Relaxed structures from a DFT study of these cases:
- the reaction O-H* + RuCp2 → O-Ru(C5H5)* + CpH (RuCp2 = bis(cyclopentadienyl)ruthenium) on Cu2O(100) with 5.6 bridging OH per nm² (a model of copper's native oxide)
- the reaction RuCp2 → Ru(C5H5)* + C5H5* (RuCp2 = bis(cyclopentadienyl)ruthenium) on Cu2O(100) with 5.6 bridging OH per nm² (a model of copper's native oxide)
- the reaction RuCp2 → C10H9Ru* + H* (by C-H scission; RuCp2 = bis(cyclopentadienyl)ruthenium) on Cu2O(100) with 5.6 bridging OH per nm² (a model of copper's native oxide)
- bis(cyclopentadienyl)ruthenium adsorbed on Cu2O(100) with 5.6 bridging OH per nm² (a model of copper's native oxide)
- the reaction RuCp2 → C10H9Ru* + H* (by C-H scission, and then H2O leaves to the gas, taking the surface's OH with it; RuCp2 = bis(cyclopentadienyl)ruthenium) on Cu2O(100) with 5.6 bridging OH per nm² (a model of copper's native oxide)

They can include metastable forms and reference structures, such as a clean host or a free molecule. Learned potentials proposed many of the starting structures, and made any amorphous part.

A slab (C10Cu64H26O40Ru), relaxed in r2SCAN+rVV10 with the first 56 atoms held:
141
Lattice="11.9648 0 0 0 11.9648 0 0 0 30" pbc="T T F"
H 2.984 0.804 6.008
H 8.967 0.816 6.012
H 5.975 3.802 6.002
H 11.955 3.81 6.005
H 2.991 6.791 6.003
H 8.97 6.787 6
H -0.001 9.783 6.015
H 5.982 9.79 6.003
O 5.976 2.989 6.521
O 11.957 2.994 6.521
O 2.989 5.976 6.522
O 8.971 5.975 6.521
O 5.98 8.975 6.521
O 11.962 8.967 6.53
O 2.984 11.954 6.526
O 8.966 11.963 6.525
Cu 1.565 0.014 7.71
Cu 4.402 0.014 7.711
Cu 7.549 0.019 7.712
Cu 10.384 0.017 7.71
Cu 1.411 3.013 7.706
Cu 4.558 3.011 7.706
Cu 7.394 3.013 7.707
Cu 10.54 3.014 7.707
Cu 1.57 6.001 7.706
Cu 4.406 5.999 7.708
Cu 7.552 5.999 7.706
Cu 10.388 6.001 7.708
Cu 1.416 8.988 7.714
Cu 4.563 8.997 7.706
Cu 7.397 8.995 7.708
Cu 10.542 8.988 7.713
O 5.975 0.001 8.656
O 2.984 2.988 8.651
O 8.967 2.99 8.653
O 5.98 5.982 8.652
O 11.962 5.983 8.652
O 2.992 8.972 8.655
O 8.968 8.971 8.656
O 11.957 11.963 8.655
Cu 2.983 1.487 9.714
Cu 5.978 1.505 9.71
Cu 8.969 1.488 9.714
Cu 11.958 1.503 9.708
Cu 2.985 4.491 9.708
Cu 5.98 4.481 9.716
Cu 8.97 4.493 9.71
Cu 11.96 4.482 9.714
Cu 2.989 7.469 9.715
Cu 5.978 7.486 9.708
Cu 8.969 7.469 9.718
Cu 11.961 7.485 9.71
Cu 2.986 10.476 9.71
Cu 5.977 10.464 9.718
Cu 8.969 10.476 9.71
Cu 11.958 10.46 9.715
O 0.004 2.989 10.789
O 5.999 2.99 10.789
O 2.967 5.978 10.788
O 8.951 5.978 10.795
O 5.991 8.97 10.788
O 11.949 8.97 10.793
O 2.97 11.962 10.791
O 8.986 11.962 10.789
Cu 1.465 5.973 11.85
Cu 1.502 2.972 11.858
Cu 4.51 2.977 11.863
Cu 7.493 2.984 11.863
Cu 10.489 2.986 11.876
Cu 4.456 5.969 11.867
Cu 7.458 5.974 11.871
Cu 10.439 5.967 11.873
Cu 1.481 8.985 11.862
Cu 4.495 8.984 11.852
Cu 7.474 8.961 11.875
Cu 10.465 8.958 11.879
Cu 1.487 11.962 11.879
Cu 4.468 11.96 11.855
Cu 7.493 11.95 11.858
Cu 10.469 11.962 11.875
O 3.009 2.964 12.916
O 8.989 2.983 12.935
O 5.955 5.966 12.931
O 11.941 5.959 12.931
O 2.995 9.016 12.908
O 8.968 8.954 12.946
O 5.981 11.946 12.9
O 11.959 11.962 12.951
Cu 2.9 4.58 13.792
Cu 5.931 7.561 13.846
Cu 2.968 1.389 13.865
Cu 8.991 1.407 13.878
Cu 6.051 1.537 13.863
Cu 0.026 1.569 13.902
Cu 0.033 4.395 13.897
Cu 6.019 4.376 13.852
Cu 8.949 4.554 13.885
Cu 8.937 7.38 13.89
Cu 2.945 7.452 13.858
Cu 11.952 7.537 13.871
Cu 5.965 10.393 13.872
Cu 11.955 10.379 13.883
Cu 8.985 10.532 13.885
Cu 2.984 10.563 13.892
O 6.047 2.954 15.04
O 2.74 6.003 14.958
O 5.86 8.974 15.043
O 2.915 0.002 15.09
O 0 2.983 15.09
O 8.873 5.964 15.081
O 11.917 8.955 15.061
O 8.963 11.954 15.066
H 6.869 2.974 15.545
H 3.712 0.019 15.634
H 0.794 2.969 15.641
H 9.671 5.971 15.625
H 6.621 8.944 15.636
H 0.764 8.952 15.583
H 9.777 11.953 15.584
H 3.357 5.922 15.707
H 3.61 3.252 15.82
H 6.193 5.973 16.047
H 4.214 7.649 16.811
C 3.389 3.392 16.87
H 1.643 4.802 16.878
C 5.847 6.137 17.059
C 2.354 4.207 17.433
C 4.79 7.01 17.466
H 4.959 2.13 17.838
C 4.114 2.793 17.944
Ru 4.304 4.959 18.086
C 6.4 5.537 18.229
H 7.219 4.834 18.252
C 2.446 4.111 18.855
C 4.691 6.948 18.889
C 3.531 3.238 19.17
C 5.688 6.04 19.362
H 3.995 7.501 19.501
H 1.805 4.609 19.566
H 3.857 2.966 20.162
H 5.87 5.779 20.393

A slab (C10Cu64H26O40Ru), relaxed in r2SCAN+rVV10 with the first 56 atoms held:
141
Lattice="11.9648 0 0 0 11.9648 0 0 0 30" pbc="T T F"
H 2.984 0.804 6.008
H 8.967 0.816 6.012
H 5.975 3.802 6.002
H 11.955 3.81 6.005
H 2.991 6.791 6.003
H 8.97 6.787 6
H -0.001 9.783 6.015
H 5.982 9.79 6.003
O 5.976 2.989 6.521
O 11.957 2.994 6.521
O 2.989 5.976 6.522
O 8.971 5.975 6.521
O 5.98 8.975 6.521
O 11.962 8.967 6.53
O 2.984 11.954 6.526
O 8.966 11.963 6.525
Cu 1.565 0.014 7.71
Cu 4.402 0.014 7.711
Cu 7.549 0.019 7.712
Cu 10.384 0.017 7.71
Cu 1.411 3.013 7.706
Cu 4.558 3.011 7.706
Cu 7.394 3.013 7.707
Cu 10.54 3.014 7.707
Cu 1.57 6.001 7.706
Cu 4.406 5.999 7.708
Cu 7.552 5.999 7.706
Cu 10.388 6.001 7.708
Cu 1.416 8.988 7.714
Cu 4.563 8.997 7.706
Cu 7.397 8.995 7.708
Cu 10.542 8.988 7.713
O 5.975 0.001 8.656
O 2.984 2.988 8.651
O 8.967 2.99 8.653
O 5.98 5.982 8.652
O 11.962 5.983 8.652
O 2.992 8.972 8.655
O 8.968 8.971 8.656
O 11.957 11.963 8.655
Cu 2.983 1.487 9.714
Cu 5.978 1.505 9.71
Cu 8.969 1.488 9.714
Cu 11.958 1.503 9.708
Cu 2.985 4.491 9.708
Cu 5.98 4.481 9.716
Cu 8.97 4.493 9.71
Cu 11.96 4.482 9.714
Cu 2.989 7.469 9.715
Cu 5.978 7.486 9.708
Cu 8.969 7.469 9.718
Cu 11.961 7.485 9.71
Cu 2.986 10.476 9.71
Cu 5.977 10.464 9.718
Cu 8.969 10.476 9.71
Cu 11.958 10.46 9.715
O 0.002 2.988 10.786
O 5.979 2.991 10.793
O 2.992 5.976 10.789
O 8.938 5.977 10.79
O 0.031 8.97 10.791
O 5.998 8.971 10.791
O 2.95 11.963 10.794
O 8.977 11.963 10.79
Cu 1.487 2.982 11.868
Cu 4.488 2.985 11.868
Cu 7.474 2.991 11.864
Cu 10.481 2.983 11.862
Cu 1.493 5.958 11.853
Cu 4.475 5.987 11.878
Cu 7.452 5.98 11.872
Cu 10.436 5.974 11.853
Cu 1.534 8.971 11.852
Cu 4.513 8.974 11.872
Cu 7.5 8.973 11.854
Cu 10.512 8.961 11.871
Cu 1.475 11.955 11.897
Cu 4.454 11.958 11.854
Cu 7.476 11.961 11.853
Cu 10.454 11.95 11.886
O 2.987 2.982 12.93
O 8.982 2.986 12.92
O 11.944 5.948 12.897
O 3.019 8.977 12.935
O 9.004 8.969 12.916
O 5.966 11.963 12.902
O 5.966 5.991 12.955
O 11.94 11.946 12.97
Cu 11.946 4.363 13.834
Cu 8.894 7.346 13.79
Cu 0.171 7.548 13.786
Cu 8.914 10.582 13.81
Cu 3.024 1.417 13.886
Cu 8.935 1.422 13.874
Cu 5.984 1.568 13.857
Cu 11.96 1.555 13.911
Cu 5.983 4.405 13.881
Cu 8.966 4.54 13.894
Cu 3.013 4.554 13.877
Cu 3.017 7.398 13.877
Cu 6.037 7.568 13.9
Cu 0.132 10.389 13.926
Cu 6.02 10.401 13.87
Cu 3.033 10.55 13.887
O 8.835 0.001 15.047
O 8.809 5.971 15.035
O 0.435 8.926 14.99
O 3.023 0.005 15.075
O 5.966 2.977 15.057
O 11.912 2.987 15.077
O 2.995 5.972 15.06
O 6.026 8.998 15.074
H 3.846 0.007 15.581
H 0.755 3.013 15.604
H 6.788 2.971 15.563
H 3.811 5.967 15.576
H 9.524 8.911 15.607
H 6.834 9.025 15.603
H 9.62 11.948 15.608
H 9.524 6.078 15.682
H 0.249 6.068 15.794
H 11.837 8.786 15.768
C 9.483 8.85 16.689
C 0.107 6.142 16.865
H 7.897 7.309 17.045
H 10.503 4.602 17.278
H 11.017 10.357 17.333
H 1.612 7.69 17.428
C 8.611 8.012 17.451
C 10.273 9.62 17.599
C 11.168 5.367 17.651
C 0.846 6.995 17.736
Ru 10.686 7.495 17.92
C 8.862 8.267 18.833
C 9.889 9.255 18.924
C 11.352 5.739 19.018
C 0.404 6.743 19.071
H 8.363 7.795 19.665
H 10.3 9.66 19.836
H 10.823 5.328 19.864
H 0.774 7.222 19.964

A slab (C10Cu64H26O40Ru), relaxed in r2SCAN+rVV10 with the first 56 atoms held:
141
Lattice="11.9648 0 0 0 11.9648 0 0 0 30" pbc="T T F"
H 2.984 0.804 6.008
H 8.967 0.816 6.012
H 5.975 3.802 6.002
H 11.955 3.81 6.005
H 2.991 6.791 6.003
H 8.97 6.787 6
H -0.001 9.783 6.015
H 5.982 9.79 6.003
O 5.976 2.989 6.521
O 11.957 2.994 6.521
O 2.989 5.976 6.522
O 8.971 5.975 6.521
O 5.98 8.975 6.521
O 11.962 8.967 6.53
O 2.984 11.954 6.526
O 8.966 11.963 6.525
Cu 1.565 0.014 7.71
Cu 4.402 0.014 7.711
Cu 7.549 0.019 7.712
Cu 10.384 0.017 7.71
Cu 1.411 3.013 7.706
Cu 4.558 3.011 7.706
Cu 7.394 3.013 7.707
Cu 10.54 3.014 7.707
Cu 1.57 6.001 7.706
Cu 4.406 5.999 7.708
Cu 7.552 5.999 7.706
Cu 10.388 6.001 7.708
Cu 1.416 8.988 7.714
Cu 4.563 8.997 7.706
Cu 7.397 8.995 7.708
Cu 10.542 8.988 7.713
O 5.975 0.001 8.656
O 2.984 2.988 8.651
O 8.967 2.99 8.653
O 5.98 5.982 8.652
O 11.962 5.983 8.652
O 2.992 8.972 8.655
O 8.968 8.971 8.656
O 11.957 11.963 8.655
Cu 2.983 1.487 9.714
Cu 5.978 1.505 9.71
Cu 8.969 1.488 9.714
Cu 11.958 1.503 9.708
Cu 2.985 4.491 9.708
Cu 5.98 4.481 9.716
Cu 8.97 4.493 9.71
Cu 11.96 4.482 9.714
Cu 2.989 7.469 9.715
Cu 5.978 7.486 9.708
Cu 8.969 7.469 9.718
Cu 11.961 7.485 9.71
Cu 2.986 10.476 9.71
Cu 5.977 10.464 9.718
Cu 8.969 10.476 9.71
Cu 11.958 10.46 9.715
O 5.998 2.99 10.79
O 11.942 2.989 10.788
O 2.995 5.977 10.787
O 8.963 5.978 10.795
O 5.965 8.971 10.792
O 11.944 8.969 10.792
O 3.007 11.962 10.789
O 8.986 11.962 10.792
Cu 10.483 0.001 11.863
Cu 1.475 2.989 11.851
Cu 4.502 3 11.855
Cu 7.481 2.982 11.875
Cu 10.461 2.981 11.878
Cu 1.502 5.968 11.856
Cu 4.479 5.982 11.874
Cu 7.476 5.984 11.877
Cu 10.458 5.968 11.866
Cu 1.47 8.972 11.868
Cu 4.473 8.967 11.868
Cu 7.453 8.976 11.871
Cu 10.446 8.971 11.859
Cu 1.52 11.963 11.865
Cu 4.506 11.963 11.856
Cu 7.504 11.96 11.875
O 0.023 0.001 12.924
O 2.989 3.009 12.894
O 0.004 5.945 12.917
O 5.976 5.987 12.941
O 2.971 8.97 12.928
O 8.952 8.983 12.934
O 6.001 11.963 12.93
O 8.97 2.976 12.953
Cu 2.936 7.372 13.841
Cu 11.888 10.353 13.809
Cu 3.041 10.566 13.839
Cu 9.014 1.405 13.905
Cu 3.068 1.451 13.852
Cu 6.006 1.573 13.875
Cu 11.938 1.583 13.86
Cu 6.001 4.412 13.883
Cu 11.952 4.389 13.889
Cu 2.965 4.556 13.875
Cu 8.968 4.561 13.882
Cu 8.966 7.405 13.873
Cu 11.935 7.503 13.881
Cu 5.957 7.562 13.885
Cu 5.972 10.392 13.88
Cu 9.019 10.546 13.901
O 3.073 0.028 15.02
O 11.751 8.944 14.999
O 5.981 2.99 15.064
O 11.874 2.977 15.076
O 2.856 5.969 15.052
O 8.931 5.986 15.06
O 5.905 8.98 15.073
O 9 11.957 15.096
H 3.891 0.007 15.532
H 9.803 0.005 15.634
H 0.695 2.96 15.636
H 6.797 2.991 15.581
H 3.62 6 15.642
H 9.741 5.988 15.584
H 6.704 8.971 15.614
H 0.439 9.029 15.716
H 0.668 11.678 15.798
H 3.221 8.933 15.953
C 0.505 11.575 16.862
H 1.305 7.313 16.961
C 2.956 8.826 16.997
H 10.739 10.156 17.013
C 1.935 7.979 17.532
C 11.475 10.773 17.508
H 2.115 0.916 17.695
C 1.284 0.251 17.871
H 4.422 10.181 18.003
C 3.602 9.485 18.084
Ru 1.499 10.059 18.078
C 11.644 10.919 18.918
C 1.952 8.117 18.955
C 0.773 11.811 19.143
C 2.983 9.046 19.296
H 1.308 7.601 19.65
H 11.048 10.442 19.681
H 1.149 0.156 20.105
H 3.25 9.359 20.293

A slab (C10Cu64H26O40Ru), relaxed in r2SCAN+rVV10 with the first 56 atoms held:
141
Lattice="11.9648 0 0 0 11.9648 0 0 0 30" pbc="T T F"
H 2.984 0.804 6.008
H 8.967 0.816 6.012
H 5.975 3.802 6.002
H 11.955 3.81 6.005
H 2.991 6.791 6.003
H 8.97 6.787 6
H -0.001 9.783 6.015
H 5.982 9.79 6.003
O 5.976 2.989 6.521
O 11.957 2.994 6.521
O 2.989 5.976 6.522
O 8.971 5.975 6.521
O 5.98 8.975 6.521
O 11.962 8.967 6.53
O 2.984 11.954 6.526
O 8.966 11.963 6.525
Cu 1.565 0.014 7.71
Cu 4.402 0.014 7.711
Cu 7.549 0.019 7.712
Cu 10.384 0.017 7.71
Cu 1.411 3.013 7.706
Cu 4.558 3.011 7.706
Cu 7.394 3.013 7.707
Cu 10.54 3.014 7.707
Cu 1.57 6.001 7.706
Cu 4.406 5.999 7.708
Cu 7.552 5.999 7.706
Cu 10.388 6.001 7.708
Cu 1.416 8.988 7.714
Cu 4.563 8.997 7.706
Cu 7.397 8.995 7.708
Cu 10.542 8.988 7.713
O 5.975 0.001 8.656
O 2.984 2.988 8.651
O 8.967 2.99 8.653
O 5.98 5.982 8.652
O 11.962 5.983 8.652
O 2.992 8.972 8.655
O 8.968 8.971 8.656
O 11.957 11.963 8.655
Cu 2.983 1.487 9.714
Cu 5.978 1.505 9.71
Cu 8.969 1.488 9.714
Cu 11.958 1.503 9.708
Cu 2.985 4.491 9.708
Cu 5.98 4.481 9.716
Cu 8.97 4.493 9.71
Cu 11.96 4.482 9.714
Cu 2.989 7.469 9.715
Cu 5.978 7.486 9.708
Cu 8.969 7.469 9.718
Cu 11.961 7.485 9.71
Cu 2.986 10.476 9.71
Cu 5.977 10.464 9.718
Cu 8.969 10.476 9.71
Cu 11.958 10.46 9.715
O 5.998 2.99 10.79
O 11.942 2.989 10.788
O 2.997 5.977 10.787
O 8.963 5.978 10.794
O 5.962 8.971 10.792
O 11.942 8.969 10.791
O 3.007 11.962 10.789
O 8.982 11.962 10.792
Cu 1.518 -0.001 11.864
Cu 10.479 0.003 11.862
Cu 1.477 2.987 11.851
Cu 4.503 2.997 11.855
Cu 7.481 2.982 11.876
Cu 10.461 2.981 11.878
Cu 1.503 5.964 11.854
Cu 4.481 5.981 11.872
Cu 7.476 5.983 11.877
Cu 10.458 5.964 11.865
Cu 1.468 8.973 11.868
Cu 4.47 8.967 11.868
Cu 7.45 8.977 11.871
Cu 10.442 8.97 11.857
Cu 4.503 11.962 11.859
Cu 7.5 11.959 11.876
O 0.02 0.004 12.921
O 2.991 3.002 12.895
O 0.005 5.937 12.915
O 5.977 5.987 12.941
O 2.968 8.971 12.93
O 8.95 8.983 12.932
O 5.998 11.962 12.932
O 8.97 2.976 12.953
Cu 2.939 7.374 13.844
Cu 11.883 10.354 13.802
Cu 3.029 10.565 13.844
Cu 3.056 1.445 13.856
Cu 9.009 1.405 13.905
Cu 6.005 1.572 13.878
Cu 11.943 1.584 13.861
Cu 5.995 4.412 13.884
Cu 11.955 4.384 13.891
Cu 2.975 4.55 13.874
Cu 8.97 4.56 13.882
Cu 8.964 7.405 13.872
Cu 11.93 7.498 13.874
Cu 5.955 7.561 13.886
Cu 5.965 10.391 13.882
Cu 9.016 10.546 13.9
O 3.05 0.025 15.028
O 2.868 5.967 15.048
O 11.737 8.942 14.985
O 5.977 2.989 15.065
O 11.882 2.975 15.081
O 8.931 5.986 15.059
O 5.896 8.979 15.074
O 8.994 11.957 15.096
H 3.864 0.004 15.546
H 9.796 0.005 15.636
H 0.706 2.958 15.637
H 6.793 2.993 15.582
H 3.63 6 15.638
H 9.742 5.991 15.583
H 6.694 8.972 15.618
H 0.412 9.026 15.713
H 0.647 11.682 15.805
H 3.228 8.946 15.981
H 1.284 7.301 16.887
C 0.467 11.562 16.865
C 2.93 8.814 17.013
H 10.695 10.146 16.966
C 1.892 7.956 17.494
C 11.424 10.753 17.482
H 2.063 0.889 17.746
C 1.229 0.221 17.897
C 3.539 9.446 18.137
Ru 1.437 10.024 18.076
H 4.362 10.143 18.1
C 1.862 8.059 18.919
C 11.568 10.879 18.897
C 0.695 11.764 19.153
C 2.882 8.978 19.316
H 1.196 7.526 19.579
H 10.958 10.392 19.642
H 1.054 0.095 20.127
H 3.115 9.266 20.329

A slab (C10Cu64H26O40Ru), relaxed in r2SCAN+rVV10 with the first 56 atoms held:
141
Lattice="11.9648 0 0 0 11.9648 0 0 0 30" pbc="T T F"
H 2.984 0.804 6.008
H 8.967 0.816 6.012
H 5.975 3.802 6.002
H 11.955 3.81 6.005
H 2.991 6.791 6.003
H 8.97 6.787 6
H -0.001 9.783 6.015
H 5.982 9.79 6.003
O 5.976 2.989 6.521
O 11.957 2.994 6.521
O 2.989 5.976 6.522
O 8.971 5.975 6.521
O 5.98 8.975 6.521
O 11.962 8.967 6.53
O 2.984 11.954 6.526
O 8.966 11.963 6.525
Cu 1.565 0.014 7.71
Cu 4.402 0.014 7.711
Cu 7.549 0.019 7.712
Cu 10.384 0.017 7.71
Cu 1.411 3.013 7.706
Cu 4.558 3.011 7.706
Cu 7.394 3.013 7.707
Cu 10.54 3.014 7.707
Cu 1.57 6.001 7.706
Cu 4.406 5.999 7.708
Cu 7.552 5.999 7.706
Cu 10.388 6.001 7.708
Cu 1.416 8.988 7.714
Cu 4.563 8.997 7.706
Cu 7.397 8.995 7.708
Cu 10.542 8.988 7.713
O 5.975 0.001 8.656
O 2.984 2.988 8.651
O 8.967 2.99 8.653
O 5.98 5.982 8.652
O 11.962 5.983 8.652
O 2.992 8.972 8.655
O 8.968 8.971 8.656
O 11.957 11.963 8.655
Cu 2.983 1.487 9.714
Cu 5.978 1.505 9.71
Cu 8.969 1.488 9.714
Cu 11.958 1.503 9.708
Cu 2.985 4.491 9.708
Cu 5.98 4.481 9.716
Cu 8.97 4.493 9.71
Cu 11.96 4.482 9.714
Cu 2.989 7.469 9.715
Cu 5.978 7.486 9.708
Cu 8.969 7.469 9.718
Cu 11.961 7.485 9.71
Cu 2.986 10.476 9.71
Cu 5.977 10.464 9.718
Cu 8.969 10.476 9.71
Cu 11.958 10.46 9.715
O 0.003 2.989 10.788
O 5.947 2.989 10.794
O 3.022 5.977 10.788
O 8.987 5.978 10.793
O 5.983 8.971 10.791
O 11.929 8.97 10.789
O 2.995 11.963 10.788
O 8.97 11.962 10.791
Cu 1.508 -0.001 11.863
Cu 1.482 2.993 11.881
Cu 4.469 2.988 11.894
Cu 7.45 2.986 11.857
Cu 10.469 2.983 11.854
Cu 1.538 5.979 11.868
Cu 4.523 5.972 11.851
Cu 7.502 5.969 11.874
Cu 10.49 5.968 11.855
Cu 1.462 8.969 11.852
Cu 4.484 8.983 11.856
Cu 7.466 8.955 11.879
Cu 10.443 8.962 11.872
Cu 4.481 11.961 11.87
Cu 7.481 11.959 11.87
Cu 10.465 11.956 11.862
O 8.962 2.979 12.906
O 0.031 5.967 12.914
O 6.007 5.965 12.936
O 2.969 8.991 12.898
O 0.008 11.961 12.919
O 5.981 11.957 12.932
O 2.969 2.994 12.965
O 8.958 8.95 12.955
Cu 11.912 4.358 13.814
Cu 3.153 7.39 13.788
Cu 11.893 7.59 13.788
Cu 2.977 10.577 13.834
Cu 2.994 1.422 13.908
Cu 8.978 1.409 13.86
Cu 6.022 1.559 13.886
Cu 11.929 1.559 13.876
Cu 6.029 4.393 13.888
Cu 3.118 4.55 13.924
Cu 9.008 4.542 13.872
Cu 9.026 7.374 13.902
Cu 6.003 7.544 13.879
Cu 6.002 10.386 13.88
Cu 11.96 10.406 13.889
Cu 8.976 10.536 13.881
O 3.412 6.011 14.994
O 11.808 8.971 15.025
O 6.023 2.972 15.073
O 11.834 2.977 15.053
O 9.011 5.946 15.076
O 5.978 8.968 15.063
O 2.949 11.956 15.074
O 8.963 11.963 15.058
H 9.787 0.004 15.561
H 0.657 2.994 15.611
H 6.845 2.97 15.58
H 9.817 5.918 15.608
H 0.559 6.009 15.627
H 6.791 8.972 15.584
H 3.761 11.929 15.597
H 0.555 8.867 15.676
H 2.842 6.147 15.767
H 3.242 8.851 15.798
C 0.499 6.095 16.706
C 3.091 8.793 16.869
H 10.884 7.656 16.997
H 1.529 10.35 17.25
H 2.011 4.595 17.416
C 11.582 6.957 17.432
H 4.577 7.238 17.465
C 1.264 5.341 17.65
C 2.187 9.586 17.638
C 3.815 7.944 17.758
Ru 1.687 7.467 17.93
C 11.804 6.732 18.824
C 0.857 5.739 18.959
C 2.356 9.229 19.012
C 3.364 8.218 19.085
H 11.294 7.229 19.634
H 1.822 9.654 19.847
H 1.248 5.354 19.888
H 3.72 7.744 19.987

A slab (Cu64H16O40), relaxed in r2SCAN+rVV10 with the first 56 atoms held:
120
Lattice="11.9648 0 0 0 11.9648 0 0 0 30" pbc="T T F"
H 2.984 0.804 6.008
H 8.967 0.816 6.012
H 5.975 3.802 6.002
H 11.955 3.81 6.005
H 2.991 6.791 6.003
H 8.97 6.787 6
H -0.001 9.783 6.015
H 5.982 9.79 6.003
O 5.976 2.989 6.521
O 11.957 2.994 6.521
O 2.989 5.976 6.522
O 8.971 5.975 6.521
O 5.98 8.975 6.521
O 11.962 8.967 6.53
O 2.984 11.954 6.526
O 8.966 11.963 6.525
Cu 1.565 0.014 7.71
Cu 4.402 0.014 7.711
Cu 7.549 0.019 7.712
Cu 10.384 0.017 7.71
Cu 1.411 3.013 7.706
Cu 4.558 3.011 7.706
Cu 7.394 3.013 7.707
Cu 10.54 3.014 7.707
Cu 1.57 6.001 7.706
Cu 4.406 5.999 7.708
Cu 7.552 5.999 7.706
Cu 10.388 6.001 7.708
Cu 1.416 8.988 7.714
Cu 4.563 8.997 7.706
Cu 7.397 8.995 7.708
Cu 10.542 8.988 7.713
O 5.975 0.001 8.656
O 2.984 2.988 8.651
O 8.967 2.99 8.653
O 5.98 5.982 8.652
O 11.962 5.983 8.652
O 2.992 8.972 8.655
O 8.968 8.971 8.656
O 11.957 11.963 8.655
Cu 2.983 1.487 9.714
Cu 5.978 1.505 9.71
Cu 8.969 1.488 9.714
Cu 11.958 1.503 9.708
Cu 2.985 4.491 9.708
Cu 5.98 4.481 9.716
Cu 8.97 4.493 9.71
Cu 11.96 4.482 9.714
Cu 2.989 7.469 9.715
Cu 5.978 7.486 9.708
Cu 8.969 7.469 9.718
Cu 11.961 7.485 9.71
Cu 2.986 10.476 9.71
Cu 5.977 10.464 9.718
Cu 8.969 10.476 9.71
Cu 11.958 10.46 9.715
O 5.98 2.99 10.79
O 11.962 2.99 10.788
O 2.992 5.977 10.788
O 8.971 5.978 10.793
O 5.974 8.971 10.792
O 11.958 8.97 10.793
O 2.988 11.962 10.79
O 8.971 11.962 10.791
Cu 10.467 -0.001 11.86
Cu 1.492 2.986 11.86
Cu 4.493 2.986 11.866
Cu 7.472 2.986 11.861
Cu 10.474 2.986 11.866
Cu 1.504 5.976 11.865
Cu 4.481 5.978 11.866
Cu 7.483 5.976 11.87
Cu 10.468 5.972 11.86
Cu 1.484 8.968 11.868
Cu 4.483 8.968 11.869
Cu 7.464 8.968 11.87
Cu 10.464 8.968 11.865
Cu 1.5 11.959 11.868
Cu 4.479 11.958 11.866
Cu 7.483 11.959 11.869
O 0 0 12.927
O 2.993 2.985 12.924
O 8.971 2.985 12.924
O 0.003 5.97 12.925
O 5.982 5.977 12.93
O 2.983 8.968 12.93
O 8.965 8.968 12.934
O 5.982 11.958 12.928
Cu 2.998 1.417 13.876
Cu 8.986 1.409 13.866
Cu 0.013 1.572 13.874
Cu 5.996 1.565 13.875
Cu 0.015 4.399 13.874
Cu 5.996 4.405 13.876
Cu 2.997 4.554 13.876
Cu 8.986 4.561 13.865
Cu 2.982 7.396 13.877
Cu 9.007 7.396 13.883
Cu 0 7.543 13.872
Cu 5.983 7.55 13.875
Cu 5.981 10.386 13.874
Cu 11.961 10.391 13.873
Cu 2.984 10.54 13.877
Cu 9.01 10.54 13.884
O 0.049 8.966 15.048
O 5.971 2.984 15.058
O 11.938 2.986 15.065
O 2.93 5.973 15.053
O 8.986 5.972 15.064
O 5.95 8.968 15.058
O 2.932 11.963 15.053
O 8.988 11.963 15.065
H 9.812 0.032 15.568
H 0.779 2.985 15.596
H 6.779 2.984 15.586
H 9.81 5.94 15.566
H 3.712 5.985 15.619
H 6.757 8.97 15.588
H 11.223 8.965 15.6
H 3.714 11.952 15.617
